Relaxed point defects in SnSiGe6 (R3m)

Each is one defect in a periodic cell, named by the atoms that it adds and removes. Nearby atoms may have rearranged, and its site needn't be the most stable one. Unless it was free, the lattice is the bulk crystal's, which may come from another functional.

One Sn vacancy (Ge36Si6Sn5, charge +2), loosely relaxed in r2SCAN:
47
Lattice="0 9.4006 3.3302 0 0 -9.9905 -12.2118 2.3502 3.3302" pbc="T T T"
Ge -1.992 3.602 -7.547
Ge -8.281 2.34 -6.667
Ge -0.014 2.397 -6.693
Ge -2.089 5.951 -6.654
Sn -4.105 2.372 -6.614
Ge -8.118 2.307 -4.199
Ge -0.001 2.264 -4.2
Ge -6.054 5.921 -4.189
Ge -2.114 5.903 -4.196
Ge -10.27 5.986 -4.2
Ge -4.075 9.36 -4.231
Si -8.12 9.441 -4.085
Si -4.042 2.341 -4.046
Si -12.2 2.387 -3.885
Ge -2.051 8.237 -3.413
Ge -6.07 1.186 -3.339
Ge -2.011 1.162 -3.338
Sn -8.172 4.729 -3.264
Ge -4.083 4.663 -3.345
Sn 0.001 4.716 -3.314
Ge -10.117 8.335 -3.302
Ge -6.116 8.253 -3.347
Ge -5.968 1.203 -0.873
Ge -4.052 4.547 -0.876
Ge -6.148 8.259 -0.87
Ge -1.95 8.279 -0.905
Ge -1.743 1.084 -0.821
Ge -10.093 8.264 -0.844
Si -8.155 4.691 -0.688
Si 0.001 4.715 -0.742
Ge -10.208 3.523 0.023
Ge -6.129 3.515 0.004
Ge -1.944 3.49 -0.009
Ge -8.123 7.024 0.003
Sn -4.044 7.003 0.006
Ge -10.152 10.594 -0.047
Ge -0.008 6.951 2.407
Ge -10.464 3.457 2.54
Ge -6.247 3.57 2.475
Ge -8.175 6.927 2.465
Ge -10.203 10.641 2.456
Si -4.096 7.059 2.568
Ge -10.259 5.866 3.336
Ge -6.103 5.884 3.324
Ge -12.189 9.422 3.268
Sn -8.096 9.374 3.347
Ge -3.927 9.373 3.299

One Sn vacancy (Ge36Si6Sn5, charge -2), loosely relaxed in r2SCAN:
47
Lattice="0 9.4006 3.3302 0 0 -9.9905 -12.2118 2.3502 3.3302" pbc="T T T"
Si -0.009 0.223 -7.923
Ge -1.92 3.689 -7.505
Ge -8.176 2.323 -6.673
Ge -0.004 2.352 -6.67
Ge -1.954 6.089 -6.718
Sn -4.012 2.384 -6.589
Ge -8.127 2.291 -4.21
Ge -6.037 5.89 -4.163
Ge -10.302 6.03 -4.185
Ge -2.079 5.969 -4.234
Ge -4.073 9.342 -4.206
Si -8.13 9.415 -4.084
Si -3.99 2.304 -4.002
Ge -1.926 8.34 -3.491
Ge -10.248 8.43 -3.383
Ge -6.072 1.193 -3.329
Sn -8.205 4.736 -3.258
Ge -4.026 4.666 -3.339
Sn 0 4.707 -3.309
Ge -6.121 8.237 -3.335
Ge -1.977 1.106 -3.155
Ge -1.905 8.282 -0.962
Ge -6.027 1.181 -0.858
Ge -4.005 4.527 -0.852
Ge -10.131 8.321 -0.9
Ge -12.204 4.583 -0.821
Ge -6.169 8.233 -0.848
Si -0.002 4.648 -0.73
Si -8.2 4.662 -0.662
Ge -1.723 0.794 -0.548
Ge -10.295 10.7 -0.173
Ge -1.935 3.338 0.013
Ge -6.126 3.52 0.003
Ge -8.178 7.026 0.002
Sn -4.009 7.018 -0.012
Ge -10.222 3.452 0.177
Ge -10.287 10.634 2.355
Ge -6.182 3.549 2.496
Ge -8.216 6.882 2.488
Si -4.087 7.065 2.58
Ge -10.484 3.141 2.764
Ge -10.274 5.693 3.331
Ge -6.095 5.878 3.321
Ge -12.201 9.367 3.305
Sn -8.192 9.364 3.316
Ge -4.031 9.372 3.32
Ge -12.209 9.974 5.763

One Sn vacancy (Ge36Si6Sn5, charge -4), loosely relaxed in r2SCAN:
47
Lattice="0 9.4006 3.3302 0 0 -9.9905 -12.2118 2.3502 3.3302" pbc="T T T"
Ge -1.924 3.637 -7.526
Ge -0.012 2.213 -6.779
Ge -8.297 2.353 -6.707
Ge -1.935 6.017 -6.68
Sn -4.044 2.375 -6.623
Si -0.005 9.376 -4.68
Ge -0.002 2.245 -4.252
Ge -8.172 2.26 -4.219
Ge -6.054 5.902 -4.178
Ge -2.106 5.933 -4.2
Ge -10.313 5.977 -4.216
Ge -4.034 9.319 -4.205
Si -8.163 9.403 -4.066
Si -4.028 2.327 -4.041
Ge -12.201 10.04 -3.918
Ge -1.908 8.289 -3.416
Ge -10.267 8.354 -3.369
Ge -6.084 1.196 -3.336
Sn -8.209 4.713 -3.295
Ge -4.065 4.665 -3.321
Ge -6.118 8.249 -3.347
Ge -1.999 1.176 -3.191
Ge -5.988 1.182 -0.851
Ge -6.147 8.243 -0.856
Ge -10.1 8.27 -0.887
Ge -1.893 8.299 -0.9
Ge -4.022 4.575 -0.842
Si -8.183 4.672 -0.716
Si 0 4.743 -0.703
Ge -1.565 0.914 -0.647
Ge -10.298 10.628 -0.105
Ge -1.949 3.403 -0.026
Ge -6.127 3.53 -0.008
Sn -12.21 7.039 0.038
Ge -8.138 7.009 -0.001
Sn -3.999 7.041 0.023
Ge -10.211 3.515 0.12
Ge -10.288 10.636 2.415
Ge -6.224 3.54 2.488
Ge -8.185 6.915 2.484
Si -4.039 7.058 2.612
Ge -10.649 3.243 2.659
Ge -10.269 5.736 3.284
Ge -6.083 5.882 3.313
Sn -8.165 9.39 3.333
Ge -3.912 9.408 3.295
Ge -12.195 9.43 3.486

One Sn vacancy (Ge36Si6Sn5, charge +1, atomic moments summing to 0.5 μB), relaxed in r2SCAN:
47
Lattice="0 9.4006 3.3302 0 0 -9.9905 -12.2118 2.3502 3.3302" pbc="T T T"
Ge -1.959 3.594 -7.55
Ge -2.062 5.954 -6.703
Ge -8.177 2.324 -6.632
Sn -4.059 2.348 -6.624
Ge -8.117 2.304 -4.166
Ge -6.047 5.905 -4.18
Ge -2.105 5.897 -4.235
Ge -10.284 6.056 -4.167
Ge -4.077 9.337 -4.244
Si -4.03 2.319 -4.053
Si -8.156 9.431 -4.063
Si -12.164 2.412 -4.046
Ge -2.009 8.242 -3.461
Ge -2.011 1.125 -3.342
Ge -6.064 1.178 -3.335
Ge -12.204 4.738 -3.348
Ge -4.062 4.651 -3.349
Sn -0.001 4.717 -3.304
Sn -8.191 4.754 -3.27
Ge -6.128 8.243 -3.346
Ge -10.255 8.445 -3.326
Ge -1.954 8.258 -0.954
Ge -5.986 1.191 -0.868
Ge -4.007 4.505 -0.873
Ge -12.208 4.616 -0.851
Ge -6.151 8.239 -0.867
Ge -10.115 8.294 -0.86
Ge -1.802 0.87 -0.843
Si -8.157 4.689 -0.691
Si -0.017 4.7 -0.734
Ge -1.911 3.357 -0.015
Ge -6.118 3.512 -0.002
Ge -8.147 7.031 -0.001
Sn -4.034 6.979 -0.006
Ge -0.027 7.056 -0.012
Ge -10.176 10.611 -0.02
Ge -10.202 3.51 0.06
Ge -6.196 3.556 2.476
Ge -8.171 6.955 2.475
Ge -0.16 7.354 2.465
Ge -10.253 10.62 2.483
Ge -10.234 3.522 2.59
Si -4.113 7.013 2.563
Ge -6.114 5.871 3.323
Ge -3.995 9.324 3.283
Ge -10.243 5.91 3.364
Sn -8.122 9.4 3.368

One Sn vacancy (Ge36Si6Sn5, charge -1, atomic moments summing to 0.6 μB), loosely relaxed in r2SCAN:
47
Lattice="0 9.4006 3.3302 0 0 -9.9905 -12.2118 2.3502 3.3302" pbc="T T T"
Ge -1.923 3.623 -7.535
Ge -2.014 6.005 -6.727
Ge -8.186 2.338 -6.623
Sn -4.035 2.367 -6.615
Si -12.059 2.544 -4.487
Ge -8.098 2.3 -4.163
Ge -6.049 5.899 -4.159
Ge -2.083 5.944 -4.249
Ge -10.296 6.084 -4.162
Ge -4.053 9.338 -4.233
Si -8.143 9.444 -4.065
Si -4.014 2.319 -4.039
Ge -1.892 8.325 -3.557
Ge -2.008 1.113 -3.282
Ge -6.057 1.183 -3.322
Ge -12.182 4.713 -3.338
Ge -4.04 4.668 -3.344
Sn 0.001 4.71 -3.31
Ge -6.118 8.248 -3.343
Ge -10.267 8.481 -3.341
Sn -8.213 4.754 -3.237
Ge -1.918 8.277 -1.024
Ge -6.016 1.181 -0.857
Ge -4.001 4.502 -0.859
Ge -6.157 8.23 -0.858
Ge -10.121 8.324 -0.867
Ge -1.77 0.762 -0.758
Ge -12.202 4.594 -0.829
Si -0.005 4.662 -0.734
Si -8.21 4.659 -0.637
Ge -10.214 10.674 -0.079
Ge -1.909 3.306 -0.015
Ge -6.129 3.513 0.008
Ge -8.164 7.026 0.004
Sn -4.002 7.002 -0.036
Ge -0.023 7.028 -0.039
Ge -10.253 3.463 0.222
Ge -0.141 7.534 2.426
Ge -10.281 10.639 2.431
Ge -6.202 3.549 2.494
Ge -8.198 6.912 2.488
Si -4.106 7.029 2.557
Ge -10.465 3.282 2.873
Ge -6.107 5.871 3.324
Ge -4.03 9.334 3.293
Sn -8.173 9.375 3.346
Ge -10.255 5.792 3.366

One Sn vacancy (Ge36Si6Sn5, charge -3, atomic moments summing to 0.6 μB), loosely relaxed in r2SCAN:
47
Lattice="0 9.4006 3.3302 0 0 -9.9905 -12.2118 2.3502 3.3302" pbc="T T T"
Si -0.013 0.124 -7.949
Ge -1.927 3.663 -7.511
Ge -8.233 2.342 -6.693
Ge -0.009 2.295 -6.713
Ge -1.949 6.048 -6.704
Sn -4.031 2.378 -6.602
Ge -8.145 2.276 -4.217
Ge -6.045 5.894 -4.17
Ge -10.304 6.001 -4.199
Ge -2.089 5.954 -4.221
Ge -4.061 9.333 -4.207
Si -8.146 9.412 -4.078
Si -4.003 2.311 -4.017
Ge -1.925 8.317 -3.455
Ge -10.254 8.387 -3.383
Ge -6.076 1.194 -3.333
Sn -8.205 4.722 -3.276
Ge -4.041 4.666 -3.332
Sn 0.001 4.698 -3.301
Ge -6.122 8.243 -3.342
Ge -1.981 1.133 -3.165
Ge -6.01 1.187 -0.855
Ge -12.205 4.588 -0.863
Ge -6.16 8.238 -0.852
Ge -10.122 8.303 -0.899
Ge -1.898 8.287 -0.933
Ge -4.009 4.555 -0.847
Si -8.193 4.669 -0.689
Si 0.001 4.687 -0.719
Ge -1.642 0.845 -0.573
Ge -10.297 10.671 -0.143
Ge -1.943 3.37 -0.002
Ge -6.124 3.531 -0.004
Ge -8.164 7.022 -0.003
Sn -4.005 7.032 0.007
Ge -10.214 3.478 0.152
Ge -10.289 10.632 2.382
Ge -6.199 3.547 2.49
Ge -8.202 6.901 2.484
Si -4.065 7.065 2.597
Ge -10.564 3.185 2.724
Ge -10.267 5.711 3.31
Ge -6.09 5.882 3.316
Sn -8.177 9.378 3.321
Ge -3.976 9.395 3.308
Ge -12.198 9.387 3.38
Ge -12.207 9.982 5.884

One Ge vacancy (Ge35Si6Sn6, charge +2), loosely relaxed in r2SCAN:
47
Lattice="0 9.4006 3.3302 0 0 -9.9905 -12.2118 2.3502 3.3302" pbc="T T T"
Ge -2.156 3.531 -7.478
Si -0.001 0.008 -7.419
Sn -4.814 2.797 -6.794
Ge -8.012 2.232 -6.648
Ge -0.089 2.301 -6.645
Ge -5.93 5.871 -6.589
Ge -2.03 5.882 -6.639
Ge -8.122 2.235 -4.173
Si -4.129 2.397 -4.189
Ge -10.303 5.875 -4.171
Ge -2.124 5.999 -4.179
Ge -12.188 9.291 -4.179
Ge -4.135 9.522 -4.182
Ge -6.01 5.907 -4.144
Si -8.123 9.317 -4.089
Ge -6.062 1.169 -3.381
Ge -2.087 1.208 -3.425
Sn -8.135 4.669 -3.304
Ge -4.046 4.666 -3.335
Sn -0.022 4.717 -3.277
Ge -10.142 8.197 -3.32
Ge -6.091 8.269 -3.328
Ge -2.045 8.351 -3.32
Sn -12.163 11.737 -3.322
Ge -2.058 1.244 -0.929
Ge -12.207 4.629 -0.857
Ge -10.102 8.236 -0.857
Ge -6.158 8.235 -0.859
Ge -1.933 8.27 -0.854
Ge -3.974 4.632 -0.836
Si -8.139 4.682 -0.708
Ge -6.068 3.495 -0.273
Ge -10.145 3.495 0.001
Ge -1.975 3.51 0.036
Ge -8.125 7.002 0
Sn -4.039 7.067 0.047
Ge -10.215 10.559 -0.021
Ge -5.996 10.545 2.436
Ge -9.985 3.533 2.469
Ge -8.069 6.825 2.468
Ge -10.208 10.568 2.465
Si -12.179 7.031 2.62
Si -3.992 7.069 2.609
Ge -10.161 5.837 3.344
Sn -8.08 9.308 3.35
Ge -12.179 9.356 3.341
Ge -3.998 9.417 3.341

One Ge vacancy (Ge35Si6Sn6, charge -2), loosely relaxed in r2SCAN:
47
Lattice="0 9.4006 3.3302 0 0 -9.9905 -12.2118 2.3502 3.3302" pbc="T T T"
Ge -2.249 3.507 -7.489
Si -0.023 0.005 -7.413
Sn -4.99 2.873 -6.951
Ge -0.12 2.338 -6.69
Sn -12.158 2.353 -6.668
Ge -2.029 5.862 -6.695
Ge -7.859 2.252 -6.635
Ge -5.852 5.672 -6.618
Si -4.196 2.426 -4.303
Ge -8.16 2.23 -4.18
Ge -10.266 5.873 -4.182
Ge -6.01 5.944 -4.169
Ge -2.149 5.978 -4.212
Ge -12.186 9.302 -4.191
Ge -4.204 9.607 -4.186
Si -8.141 9.356 -4.047
Ge -2.141 1.24 -3.447
Ge -2.107 8.363 -3.359
Ge -6.085 1.184 -3.335
Sn -8.118 4.67 -3.273
Ge -4.074 4.672 -3.332
Sn -0.036 4.714 -3.306
Ge -10.145 8.191 -3.334
Ge -6.114 8.245 -3.33
Ge -5.979 1.215 -0.885
Ge -2.082 1.243 -0.914
Ge -12.205 4.605 -0.871
Ge -4.033 4.593 -0.875
Ge -6.159 8.261 -0.856
Ge -1.961 8.283 -0.882
Ge -10.092 8.223 -0.841
Si -8 4.619 -0.679
Ge -10.095 3.53 0.007
Ge -1.976 3.549 0.021
Ge -8.093 6.964 0.014
Sn -4.048 7.034 0.029
Ge -10.212 10.568 0.012
Ge -5.958 3.439 0.207
Ge -9.928 3.493 2.501
Ge -7.976 6.826 2.498
Ge -10.181 10.576 2.489
Si -12.158 7.029 2.591
Si -4.01 7.066 2.601
Ge -10.117 5.845 3.315
Ge -12.18 9.372 3.315
Ge -4.039 9.376 3.324
Sn -8.05 9.32 3.368

One Ge vacancy (Ge35Si6Sn6, charge -4), loosely relaxed in r2SCAN:
47
Lattice="0 9.4006 3.3302 0 0 -9.9905 -12.2118 2.3502 3.3302" pbc="T T T"
Ge -2.141 3.468 -7.467
Ge 0 6.959 -7.517
Ge -7.771 2.425 -6.765
Sn -4.642 2.633 -6.845
Ge -0.044 2.332 -6.684
Sn -12.177 2.368 -6.659
Ge -2.083 5.856 -6.706
Ge -8.121 2.258 -4.264
Ge -6.023 5.896 -4.317
Si -4.102 2.345 -4.247
Ge -10.227 5.893 -4.192
Ge -2.136 5.92 -4.21
Si 0.001 9.389 -4.08
Ge -4.089 9.472 -4.14
Si -8.12 9.446 -4.036
Ge -2.091 1.208 -3.378
Ge -10.132 8.23 -3.35
Ge -6.109 8.202 -3.366
Ge -2.045 8.26 -3.357
Ge -6.071 1.203 -3.3
Ge -4.099 4.64 -3.349
Sn -8.092 4.682 -3.278
Sn -0.015 4.706 -3.306
Ge -2.117 1.217 -0.874
Ge -12.2 4.607 -0.867
Ge -4.136 4.576 -0.853
Ge -10.101 8.262 -0.86
Ge -6.169 8.279 -0.874
Ge -1.958 8.264 -0.874
Ge -6.01 1.328 -0.805
Si -8.047 4.67 -0.704
Ge -10.111 3.555 0.013
Ge -2.034 3.555 0.022
Ge -8.129 7.013 0.009
Sn -4.064 7.031 0.024
Ge -10.175 10.597 -0.009
Ge -6.082 3.562 0.452
Ge -9.98 3.514 2.504
Ge -8.04 6.928 2.494
Ge -10.196 10.612 2.476
Si -12.204 7.039 2.594
Si -4.121 7.032 2.599
Ge -6.021 5.503 3.149
Ge -10.157 5.882 3.298
Ge -12.188 9.376 3.316
Ge -4.085 9.371 3.344
Sn -8.079 9.375 3.376

One Ge vacancy (Ge35Si6Sn6, charge +1, atomic moments summing to 0.6 μB), loosely relaxed in r2SCAN:
47
Lattice="0 9.4006 3.3302 0 0 -9.9905 -12.2118 2.3502 3.3302" pbc="T T T"
Ge -2.173 3.537 -7.468
Si -0.012 0.009 -7.416
Sn -4.831 2.838 -6.787
Ge -7.944 2.245 -6.683
Sn -12.157 2.345 -6.656
Ge -0.099 2.31 -6.655
Ge -2.02 5.89 -6.654
Ge -5.87 5.736 -6.614
Ge -8.132 2.241 -4.197
Si -4.143 2.402 -4.182
Ge -10.3 5.878 -4.172
Ge -6.007 5.929 -4.157
Ge -2.125 5.991 -4.184
Ge -12.181 9.3 -4.183
Ge -4.161 9.559 -4.171
Si -8.137 9.328 -4.074
Ge -6.08 1.173 -3.375
Ge -2.093 1.214 -3.426
Sn -8.125 4.674 -3.312
Ge -4.062 4.675 -3.332
Sn -0.025 4.718 -3.276
Ge -10.145 8.197 -3.317
Ge -6.104 8.264 -3.331
Ge -2.068 8.356 -3.331
Ge -2.065 1.239 -0.922
Ge -12.209 4.628 -0.86
Ge -6.16 8.237 -0.862
Ge -1.943 8.271 -0.864
Ge -3.981 4.633 -0.83
Ge -10.104 8.237 -0.844
Si -8.142 4.684 -0.712
Ge -6.08 3.485 -0.267
Ge -10.15 3.502 0.006
Ge -1.973 3.509 0.041
Ge -8.12 7.002 0.015
Ge -10.212 10.569 -0.016
Sn -4.043 7.071 0.058
Ge -6.003 10.533 2.446
Ge -9.97 3.521 2.48
Ge -8.016 6.804 2.486
Ge -10.196 10.569 2.466
Si -12.174 7.029 2.617
Si -3.995 7.072 2.621
Ge -10.139 5.837 3.336
Ge -12.179 9.364 3.33
Ge -4.005 9.4 3.346
Sn -8.09 9.288 3.358

One Ge vacancy (Ge35Si6Sn6, charge -1, atomic moments summing to 0.6 μB), loosely relaxed in r2SCAN:
47
Lattice="0 9.4006 3.3302 0 0 -9.9905 -12.2118 2.3502 3.3302" pbc="T T T"
Ge -2.219 3.523 -7.474
Si -0.024 0.005 -7.414
Sn -4.976 2.885 -6.961
Ge -7.907 2.248 -6.665
Ge -0.111 2.326 -6.674
Sn -12.16 2.351 -6.664
Ge -2.024 5.876 -6.681
Ge -5.851 5.678 -6.616
Si -4.167 2.423 -4.273
Ge -8.14 2.241 -4.19
Ge -10.273 5.87 -4.17
Ge -6.01 5.948 -4.164
Ge -2.14 5.981 -4.203
Ge -12.184 9.301 -4.189
Ge -4.203 9.607 -4.182
Si -8.142 9.343 -4.058
Ge -6.076 1.179 -3.36
Ge -2.118 1.231 -3.448
Ge -2.106 8.363 -3.356
Sn -8.108 4.67 -3.268
Ge -4.073 4.675 -3.337
Sn -0.033 4.718 -3.295
Ge -10.145 8.194 -3.327
Ge -6.112 8.251 -3.331
Ge -5.985 1.183 -0.889
Ge -2.085 1.238 -0.922
Ge -12.2 4.616 -0.866
Ge -4.015 4.604 -0.855
Ge -6.159 8.25 -0.86
Ge -1.956 8.278 -0.883
Ge -10.092 8.224 -0.838
Si -8.04 4.634 -0.673
Ge -10.114 3.523 0.009
Ge -1.976 3.53 0.026
Ge -8.099 6.974 0.025
Sn -4.045 7.047 0.041
Ge -10.208 10.569 -0.002
Ge -5.99 3.437 0.105
Ge -9.952 3.506 2.493
Ge -7.98 6.822 2.503
Ge -10.187 10.577 2.478
Si -12.159 7.028 2.602
Si -4.007 7.065 2.609
Ge -10.118 5.843 3.331
Ge -12.18 9.371 3.317
Ge -4.03 9.371 3.33
Sn -8.067 9.313 3.363

One Ge vacancy (Ge35Si6Sn6, charge -3, atomic moments summing to 0.6 μB), relaxed in r2SCAN:
47
Lattice="0 9.4006 3.3302 0 0 -9.9905 -12.2118 2.3502 3.3302" pbc="T T T"
Ge -2.241 3.469 -7.467
Sn -4.971 2.851 -6.954
Ge -7.865 2.285 -6.662
Ge -0.1 2.336 -6.691
Sn -12.166 2.352 -6.661
Ge -5.904 5.665 -6.671
Ge -2.045 5.847 -6.7
Si -4.153 2.387 -4.324
Ge -8.146 2.231 -4.195
Ge -10.255 5.873 -4.186
Ge -6.006 5.935 -4.202
Ge -2.138 5.955 -4.215
Ge -12.193 9.298 -4.186
Si -0.014 9.395 -4.076
Ge -4.153 9.599 -4.147
Si -8.135 9.371 -4.038
Ge -2.123 1.227 -3.422
Ge -4.072 4.647 -3.352
Ge -2.086 8.32 -3.366
Ge -6.065 1.191 -3.328
Sn -8.106 4.675 -3.28
Sn -0.026 4.704 -3.305
Ge -10.14 8.194 -3.336
Ge -6.099 8.239 -3.337
Ge -5.985 1.247 -0.864
Ge -2.091 1.237 -0.899
Ge -12.202 4.601 -0.872
Ge -4.056 4.589 -0.882
Ge -6.154 8.266 -0.859
Ge -1.953 8.273 -0.884
Ge -10.092 8.23 -0.844
Si -8.022 4.637 -0.699
Ge -10.098 3.534 0.008
Ge -1.991 3.549 0.032
Ge -8.099 6.98 0.013
Sn -4.046 7.031 0.032
Ge -10.199 10.571 0.011
Ge -5.997 3.484 0.245
Ge -9.953 3.496 2.502
Ge -7.999 6.874 2.499
Ge -10.189 10.584 2.488
Si -12.172 7.03 2.593
Si -4.034 7.073 2.608
Ge -10.127 5.857 3.31
Ge -12.181 9.369 3.32
Ge -4.045 9.389 3.344
Sn -8.059 9.343 3.375

One Si vacancy (Ge36Si5Sn6, charge +2), loosely relaxed in r2SCAN:
47
Lattice="0 9.4006 3.3302 0 0 -9.9905 -12.2118 2.3502 3.3302" pbc="T T T"
Ge -1.97 3.625 -7.568
Ge -0.001 2.407 -6.772
Ge -8.144 2.333 -6.666
Sn -4.069 2.353 -6.653
Ge -2.099 5.965 -6.686
Sn -12.171 2.417 -4.927
Ge -8.062 2.295 -4.218
Ge -6.056 5.911 -4.22
Ge -2.138 5.878 -4.241
Ge -10.275 6.021 -4.219
Ge -4.123 9.327 -4.248
Si -4.015 2.311 -4.079
Si -8.127 9.453 -4.137
Ge -2.064 8.221 -3.532
Ge -1.977 1.141 -3.364
Ge -6.043 1.166 -3.378
Ge -4.092 4.634 -3.382
Ge -6.162 8.238 -3.376
Sn -8.18 4.724 -3.294
Ge -10.118 8.357 -3.323
Ge -1.92 8.284 -1.009
Ge -6.017 1.208 -0.914
Ge -12.197 4.611 -0.936
Ge -4.077 4.57 -0.915
Ge -10.058 8.246 -0.874
Ge -6.166 8.242 -0.903
Ge -1.991 1.136 -0.798
Si -0.002 4.722 -0.789
Si -8.177 4.656 -0.708
Ge -10.133 10.584 -0.169
Sn -4.021 7.041 -0.061
Ge -10.235 3.485 0.028
Ge -6.133 3.51 -0.039
Ge -1.969 3.532 -0.026
Ge -8.113 6.986 -0.026
Sn -12.207 7.061 -0.042
Ge -6.183 3.582 2.431
Ge -8.157 6.942 2.434
Ge -10.255 10.64 2.352
Ge -0.017 7.011 2.451
Si -4.108 7.06 2.511
Ge -10.244 3.501 2.607
Ge -10.238 5.913 3.324
Ge -6.095 5.886 3.292
Ge -4.067 9.345 3.298
Ge -12.204 9.421 3.253
Sn -8.157 9.397 3.29

One Si vacancy (Ge36Si5Sn6, charge -2), loosely relaxed in r2SCAN:
47
Lattice="0 9.4006 3.3302 0 0 -9.9905 -12.2118 2.3502 3.3302" pbc="T T T"
Ge -1.949 3.632 -7.56
Ge -0.025 7.276 -7.367
Ge -8.141 2.356 -6.685
Ge -2.048 5.939 -6.71
Sn -4.018 2.341 -6.623
Sn -12.196 2.365 -5.401
Ge -8.094 2.25 -4.221
Ge -6.063 5.893 -4.202
Ge -2.141 5.878 -4.241
Ge -10.256 5.987 -4.222
Ge -4.116 9.314 -4.245
Si -8.18 9.439 -4.123
Si -4.014 2.296 -4.04
Ge -1.987 8.252 -3.607
Ge -12.207 4.625 -3.538
Ge -6.058 1.165 -3.365
Ge -4.084 4.636 -3.361
Ge -6.167 8.245 -3.391
Ge -10.205 8.296 -3.377
Ge -1.961 1.145 -3.26
Sn -8.194 4.685 -3.289
Ge -12.199 4.6 -0.962
Ge -1.901 8.305 -1.027
Ge -6.029 1.216 -0.896
Ge -4.055 4.611 -0.893
Ge -10.073 8.241 -0.905
Ge -6.175 8.241 -0.91
Ge -1.872 1.077 -0.66
Si -8.18 4.649 -0.694
Si -0.007 4.739 -0.749
Ge -10.24 10.611 -0.255
Sn -4.018 7.069 -0.056
Ge -6.111 3.531 -0.018
Ge -2.006 3.502 -0.044
Sn -12.209 7.049 -0.009
Ge -8.133 6.989 -0.033
Ge -0.003 7.089 0.024
Ge -10.243 3.475 0.087
Ge -10.297 10.636 2.316
Ge -8.149 6.971 2.437
Ge -6.148 3.563 2.464
Si -4.066 7.083 2.538
Ge -10.297 3.466 2.707
Ge -10.204 5.888 3.299
Ge -6.083 5.899 3.288
Sn -8.176 9.428 3.284
Ge -4.052 9.407 3.28

One Si vacancy (Ge36Si5Sn6, charge -4), loosely relaxed in r2SCAN:
47
Lattice="0 9.4006 3.3302 0 0 -9.9905 -12.2118 2.3502 3.3302" pbc="T T T"
Ge -1.892 3.583 -7.51
Ge -0.015 2.014 -6.869
Ge -8.179 2.352 -6.681
Sn -4.036 2.357 -6.655
Ge -2.013 5.92 -6.656
Sn -12.195 2.382 -5.902
Ge -8.197 2.216 -4.188
Ge -10.334 5.911 -4.202
Ge -6.056 5.905 -4.183
Ge -2.104 5.991 -4.16
Ge -4.008 9.282 -4.164
Si -4.04 2.333 -4.072
Si -8.161 9.405 -4.077
Ge -1.746 8.393 -3.487
Ge -6.085 1.2 -3.354
Ge -4.056 4.67 -3.352
Ge -2.001 1.172 -3.304
Sn -8.194 4.686 -3.335
Sn -0.002 4.677 -3.332
Ge -10.2 8.247 -3.348
Ge -6.125 8.254 -3.349
Ge -12.21 4.615 -0.988
Ge -1.942 8.271 -0.954
Ge -6.024 1.205 -0.867
Ge -4.059 4.624 -0.868
Ge -6.167 8.25 -0.859
Ge -10.106 8.316 -0.851
Ge -1.932 1.131 -0.8
Si -8.169 4.681 -0.756
Si -0.001 4.723 -0.76
Ge -10.456 10.723 -0.197
Ge -10.2 3.511 0.007
Ge -6.13 3.544 -0.021
Ge -2.004 3.508 -0.011
Ge -8.157 7.008 -0.029
Sn -4.029 7.064 0.027
Ge -10.271 10.613 2.343
Ge -10.27 3.478 2.507
Ge -6.172 3.563 2.466
Ge -8.148 6.973 2.455
Si -4.051 7.067 2.596
Ge -10.206 5.854 3.298
Ge -6.081 5.897 3.316
Sn -8.17 9.422 3.339
Ge -4.023 9.407 3.333
Ge -12.208 9.407 3.361
Ge -12.206 9.544 5.869

One Si vacancy (Ge36Si5Sn6, charge +1, atomic moments summing to 0.6 μB), loosely relaxed in r2SCAN:
47
Lattice="0 9.4006 3.3302 0 0 -9.9905 -12.2118 2.3502 3.3302" pbc="T T T"
Ge -1.958 3.622 -7.59
Ge -8.138 2.352 -6.657
Sn -4.056 2.354 -6.659
Ge -2.112 5.958 -6.716
Sn -12.072 2.47 -4.902
Ge -2.137 5.878 -4.263
Ge -4.118 9.329 -4.269
Ge -8.054 2.292 -4.205
Ge -6.064 5.906 -4.212
Ge -10.271 6.076 -4.213
Si -4.015 2.307 -4.087
Si -8.144 9.47 -4.123
Ge -2.036 8.235 -3.585
Ge -1.982 1.135 -3.384
Ge -6.035 1.161 -3.375
Ge -4.089 4.634 -3.383
Ge -12.195 4.791 -3.426
Ge -6.165 8.243 -3.384
Sn -8.203 4.733 -3.276
Ge -10.199 8.44 -3.349
Ge -1.926 8.286 -1.058
Ge -6.011 1.202 -0.913
Ge -4.043 4.533 -0.913
Ge -12.184 4.611 -0.92
Ge -6.161 8.229 -0.912
Ge -10.069 8.264 -0.893
Ge -1.892 0.938 -0.831
Si -0.007 4.703 -0.785
Si -8.186 4.648 -0.687
Ge -1.942 3.417 -0.059
Sn -4.01 7.018 -0.078
Ge -0.02 7.064 -0.09
Ge -10.118 10.589 -0.134
Ge -6.125 3.509 -0.035
Ge -8.125 6.991 -0.038
Sn -12.205 7.069 -0.037
Ge -10.244 3.475 0.103
Ge -6.182 3.573 2.438
Ge -8.166 6.952 2.431
Ge -0.13 7.206 2.436
Ge -10.261 10.637 2.38
Si -4.127 7.048 2.505
Ge -10.3 3.471 2.74
Ge -10.228 5.916 3.324
Ge -6.111 5.88 3.288
Ge -4.064 9.335 3.272
Sn -8.152 9.398 3.301
